Relaxed structures from a DFT study of CH2N adsorbed on Al/Sc-terminated Al3Sc(111)

They can include metastable forms and reference structures, such as a clean host or a free molecule. Learned potentials proposed many of the starting structures, and made any amorphous part.

A slab (Al48CH2NSc16), relaxed in rev-vdW-DF2 with the first 32 atoms held:
68
Lattice="11.5808 0 0 -5.7904 10.0292 0 0 0 22.5" pbc="T T F"
Sc 0 0 6
Al 2.895 0 6
Sc 5.79 0 6
Al 8.686 0 6
Al -1.448 2.507 6
Al 1.448 2.507 6
Al 4.343 2.507 6
Al 7.238 2.507 6
Sc -2.895 5.015 6
Al 0 5.015 6
Sc 2.895 5.015 6
Al 5.79 5.015 6
Al -4.343 7.522 6
Al -1.448 7.522 6
Al 1.448 7.522 6
Al 4.343 7.522 6
Al 1.448 0.836 8.364
Al 4.343 0.836 8.364
Al 7.238 0.836 8.364
Al 10.133 0.836 8.364
Sc 0 3.343 8.364
Al 2.895 3.343 8.364
Sc 5.79 3.343 8.364
Al 8.686 3.343 8.364
Al -1.448 5.85 8.364
Al 1.448 5.85 8.364
Al 4.343 5.85 8.364
Al 7.238 5.85 8.364
Sc -2.895 8.358 8.364
Al 0 8.358 8.364
Sc 2.895 8.358 8.364
Al 5.79 8.358 8.364
Sc 8.67 1.666 10.708
Al 1.44 4.167 10.733
Sc 5.775 6.682 10.707
Al -1.467 9.198 10.734
Al -0.013 1.703 10.773
Sc 2.884 1.668 10.764
Al 5.783 1.715 10.763
Al -1.426 4.175 10.795
Al 4.369 4.161 10.758
Al 7.213 4.17 10.774
Al -2.892 6.72 10.798
Sc -0.001 6.687 10.752
Al 2.891 6.712 10.754
Al -4.33 9.18 10.764
Al 1.46 9.182 10.751
Al 4.293 9.169 10.771
Sc 5.787 0.015 13.034
Sc 11.572 0.001 13.049
Sc 2.898 5.012 13.039
Sc -2.877 5.034 13.104
Al 10.137 2.479 13.168
Al 5.781 4.983 13.243
Al 1.486 7.555 13.177
Al 7.197 7.557 13.163
Al 1.41 2.541 13.276
Al 4.365 2.534 13.275
Al 7.215 2.52 13.257
Al 0.051 5.006 13.323
Al 4.314 7.533 13.253
Al -1.409 7.586 13.315
Al -2.89 9.974 13.274
Al 2.878 10.003 13.264
N -1.24 5.981 14.388
C -2.073 5.546 15.363
H -1.871 4.596 15.871
H -2.747 6.25 15.861

A slab (Al48CH2NSc16), relaxed in rev-vdW-DF2 with the first 32 atoms held:
68
Lattice="11.5808 0 0 -5.7904 10.0292 0 0 0 22.5" pbc="T T F"
Sc 0 0 6
Al 2.895 0 6
Sc 5.79 0 6
Al 8.686 0 6
Al -1.448 2.507 6
Al 1.448 2.507 6
Al 4.343 2.507 6
Al 7.238 2.507 6
Sc -2.895 5.015 6
Al 0 5.015 6
Sc 2.895 5.015 6
Al 5.79 5.015 6
Al -4.343 7.522 6
Al -1.448 7.522 6
Al 1.448 7.522 6
Al 4.343 7.522 6
Al 1.448 0.836 8.364
Al 4.343 0.836 8.364
Al 7.238 0.836 8.364
Al 10.133 0.836 8.364
Sc 0 3.343 8.364
Al 2.895 3.343 8.364
Sc 5.79 3.343 8.364
Al 8.686 3.343 8.364
Al -1.448 5.85 8.364
Al 1.448 5.85 8.364
Al 4.343 5.85 8.364
Al 7.238 5.85 8.364
Sc -2.895 8.358 8.364
Al 0 8.358 8.364
Sc 2.895 8.358 8.364
Al 5.79 8.358 8.364
Al -0.016 1.707 10.743
Sc 2.87 1.653 10.734
Al 5.795 1.663 10.711
Sc -0.004 6.696 10.714
Al 2.892 6.714 10.738
Sc 5.776 6.683 10.745
Al -1.477 9.17 10.745
Al 1.493 9.172 10.748
Sc 8.68 1.69 10.769
Al 4.381 4.134 10.8
Al -1.425 4.181 10.766
Al 1.417 4.153 10.801
Al 7.215 4.17 10.755
Al -2.915 6.726 10.776
Al -4.332 9.179 10.766
Al 4.319 9.189 10.772
Sc 0.031 9.993 13.015
Sc 0.03 0.068 13.06
Sc 2.923 5.039 13.052
Sc 8.658 5.021 13.052
Al 4.392 2.326 13.151
Al 7.171 2.539 13.246
Al -0.036 5.032 13.202
Al 1.481 7.567 13.22
Al 4.329 7.636 13.213
Al -2.877 9.954 13.193
Al 8.695 0.003 13.279
Al -1.39 2.566 13.283
Al 5.761 5.035 13.349
Al -1.463 7.521 13.263
Al -4.346 7.551 13.299
Al 1.498 2.573 13.516
N 3.141 3.224 14.276
C 3.874 4.236 14.953
H 3.276 4.999 15.501
H 4.713 3.893 15.573

A slab (Al48CH2NSc16), relaxed in rev-vdW-DF2 with the first 32 atoms held:
68
Lattice="11.5808 0 0 -5.7904 10.0292 0 0 0 22.5" pbc="T T F"
Sc 0 0 6
Al 2.895 0 6
Sc 5.79 0 6
Al 8.686 0 6
Al -1.448 2.507 6
Al 1.448 2.507 6
Al 4.343 2.507 6
Al 7.238 2.507 6
Sc -2.895 5.015 6
Al 0 5.015 6
Sc 2.895 5.015 6
Al 5.79 5.015 6
Al -4.343 7.522 6
Al -1.448 7.522 6
Al 1.448 7.522 6
Al 4.343 7.522 6
Al 1.448 0.836 8.364
Al 4.343 0.836 8.364
Al 7.238 0.836 8.364
Al 10.133 0.836 8.364
Sc 0 3.343 8.364
Al 2.895 3.343 8.364
Sc 5.79 3.343 8.364
Al 8.686 3.343 8.364
Al -1.448 5.85 8.364
Al 1.448 5.85 8.364
Al 4.343 5.85 8.364
Al 7.238 5.85 8.364
Sc -2.895 8.358 8.364
Al 0 8.358 8.364
Sc 2.895 8.358 8.364
Al 5.79 8.358 8.364
Al -0.023 1.684 10.735
Sc 2.884 1.671 10.749
Al 5.792 1.683 10.731
Sc 8.67 1.676 10.747
Sc -0.003 6.698 10.708
Sc 5.79 6.703 10.702
Al -1.424 4.171 10.77
Al 1.428 4.187 10.767
Al 4.365 4.162 10.813
Al 7.204 4.175 10.77
Al -2.899 6.743 10.77
Al 2.899 6.709 10.785
Al -4.331 9.185 10.753
Al -1.469 9.186 10.752
Al 1.478 9.172 10.761
Al 4.31 9.179 10.781
Sc 5.807 0.002 13.039
Sc -2.897 5.033 13.045
Sc 0.014 0.021 13.063
Al -2.872 9.965 13.148
Al -1.45 2.546 13.249
Al 1.384 2.499 13.229
Al -0.043 5.028 13.189
Sc 2.894 4.983 13.153
Al 5.83 5.053 13.194
Al 4.426 2.493 13.269
Al 7.206 2.534 13.266
Al -1.45 7.54 13.252
Al 4.345 7.548 13.26
Al -4.318 7.56 13.257
Al 1.465 7.557 13.253
Al 2.9 10.002 13.263
N 2.977 3.241 14.321
C 2.265 2.502 15.237
H 2.707 1.604 15.687
H 1.494 3.009 15.833

A slab (Al48CH2NSc16), relaxed in rev-vdW-DF2 with the first 32 atoms held:
68
Lattice="11.5808 0 0 -5.7904 10.0292 0 0 0 22.5" pbc="T T F"
Sc 0 0 6
Al 2.895 0 6
Sc 5.79 0 6
Al 8.686 0 6
Al -1.448 2.507 6
Al 1.448 2.507 6
Al 4.343 2.507 6
Al 7.238 2.507 6
Sc -2.895 5.015 6
Al 0 5.015 6
Sc 2.895 5.015 6
Al 5.79 5.015 6
Al -4.343 7.522 6
Al -1.448 7.522 6
Al 1.448 7.522 6
Al 4.343 7.522 6
Al 1.448 0.836 8.364
Al 4.343 0.836 8.364
Al 7.238 0.836 8.364
Al 10.133 0.836 8.364
Sc 0 3.343 8.364
Al 2.895 3.343 8.364
Sc 5.79 3.343 8.364
Al 8.686 3.343 8.364
Al -1.448 5.85 8.364
Al 1.448 5.85 8.364
Al 4.343 5.85 8.364
Al 7.238 5.85 8.364
Sc -2.895 8.358 8.364
Al 0 8.358 8.364
Sc 2.895 8.358 8.364
Al 5.79 8.358 8.364
Sc 2.87 1.676 10.721
Sc 5.805 6.671 10.724
Al -4.305 9.172 10.747
Al -1.477 9.193 10.741
Al 1.465 9.19 10.713
Al 4.356 9.171 10.72
Al -0.018 1.709 10.771
Al 5.767 1.737 10.758
Sc 8.657 1.664 10.774
Al -1.438 4.166 10.772
Al 1.402 4.188 10.789
Al 4.341 4.171 10.764
Al 7.203 4.164 10.754
Al -2.886 6.71 10.769
Sc 0.011 6.713 10.783
Al 2.911 6.737 10.772
Sc 5.783 0.027 13.026
Sc -5.728 10.011 13.032
Sc 8.654 4.973 13.059
Sc 2.873 5.06 13.067
Al 3.108 9.934 13.115
Al 4.283 2.562 13.215
Al -4.31 7.517 13.248
Al -1.535 7.507 13.212
Al 4.425 7.482 13.234
Al -2.909 10.002 13.233
Al 1.436 2.524 13.295
Al 7.16 2.482 13.342
Al 10.141 2.484 13.289
Al 5.772 4.946 13.257
Al -0.036 4.983 13.327
Al 1.439 7.545 13.502
N 1.683 9.293 14.206
C 7.005 0.435 14.877
H 6.064 0.314 15.459
H 7.75 0.965 15.489

A slab (Al48CH2NSc16), relaxed in rev-vdW-DF2 with the first 32 atoms held:
68
Lattice="11.5808 0 0 -5.7904 10.0292 0 0 0 22.5" pbc="T T F"
Sc 0 0 6
Al 2.895 0 6
Sc 5.79 0 6
Al 8.686 0 6
Al -1.448 2.507 6
Al 1.448 2.507 6
Al 4.343 2.507 6
Al 7.238 2.507 6
Sc -2.895 5.015 6
Al 0 5.015 6
Sc 2.895 5.015 6
Al 5.79 5.015 6
Al -4.343 7.522 6
Al -1.448 7.522 6
Al 1.448 7.522 6
Al 4.343 7.522 6
Al 1.448 0.836 8.364
Al 4.343 0.836 8.364
Al 7.238 0.836 8.364
Al 10.133 0.836 8.364
Sc 0 3.343 8.364
Al 2.895 3.343 8.364
Sc 5.79 3.343 8.364
Al 8.686 3.343 8.364
Al -1.448 5.85 8.364
Al 1.448 5.85 8.364
Al 4.343 5.85 8.364
Al 7.238 5.85 8.364
Sc -2.895 8.358 8.364
Al 0 8.358 8.364
Sc 2.895 8.358 8.364
Al 5.79 8.358 8.364
Al -0.028 1.698 10.747
Sc 8.667 1.665 10.709
Al -1.448 4.149 10.744
Al 4.361 4.184 10.736
Al 2.908 6.711 10.742
Sc 5.798 6.694 10.735
Sc 2.88 1.69 10.764
Al 5.783 1.698 10.753
Al 1.408 4.16 10.753
Al 7.192 4.161 10.768
Al -2.888 6.718 10.774
Sc 0.007 6.67 10.769
Al -4.318 9.192 10.773
Al -1.479 9.178 10.774
Al 1.465 9.182 10.751
Al 4.303 9.171 10.768
Sc 5.797 0.003 13.049
Sc 8.661 5.01 13.044
Sc 5.778 10.017 13.044
Al 4.45 2.523 13.138
Sc 2.888 5.013 13.062
Al 1.511 7.615 13.146
Al 10.096 2.491 13.209
Al -0.118 5.002 13.233
Al 1.399 2.422 13.263
Al 7.228 2.513 13.257
Al 5.792 4.997 13.265
Al -4.335 7.535 13.287
Al -1.472 7.521 13.299
Al 4.334 7.536 13.282
Al -2.914 9.997 13.29
Al 2.899 10.016 13.251
N 1.216 4.062 14.259
C 1.952 4.548 15.289
H 2.653 3.893 15.818
H 1.641 5.465 15.799
